Relaxed crystal structures

BaTi4O9 (Pmmn), relaxed in r2SCAN+U:
{"group": "Pmmn", "origin": 2, "cell": {"a": 3.792, "b": 14.611, "c": 6.324}, "sites": [["Ba", "2a", 0.25, 0.25, 0.2151], ["Ti", "4e", 0.25, 0.5378, 0.6943], ["Ti", "4e", 0.25, 0.6285, 0.2464], ["O", "2b", 0.25, 0.75, 0.159], ["O", "4e", 0.25, 0.0099, 0.3491], ["O", "4e", 0.25, 0.099, 0.7592], ["O", "4e", 0.25, 0.5957, 0.9377], ["O", "4e", 0.25, 0.651, 0.5429]]}

K2Ti8O17 (C2/m), relaxed in r2SCAN+U:
{"group": "C2/m", "cell": {"a": 15.771, "b": 3.778, "c": 12.045, "beta": 95.97}, "sites": [["K", "4i", 0.4461, 0, 0.1962], ["Ti", "4i", 0.1104, 0, 0.0697], ["Ti", "4i", 0.1522, 0, 0.327], ["Ti", "4i", 0.1941, 0, 0.5757], ["Ti", "4i", 0.2412, 0, 0.8315], ["O", "2a", 0, 0, 0], ["O", "4i", 0.0665, 0, 0.2167], ["O", "4i", 0.1081, 0, 0.461], ["O", "4i", 0.1514, 0, 0.7093], ["O", "4i", 0.1692, 0, 0.9344], ["O", "4i", 0.2286, 0, 0.1813], ["O", "4i", 0.2719, 0, 0.4325], ["O", "4i", 0.3127, 0, 0.6783], ["O", "4i", 0.3612, 0, 0.9159]]}
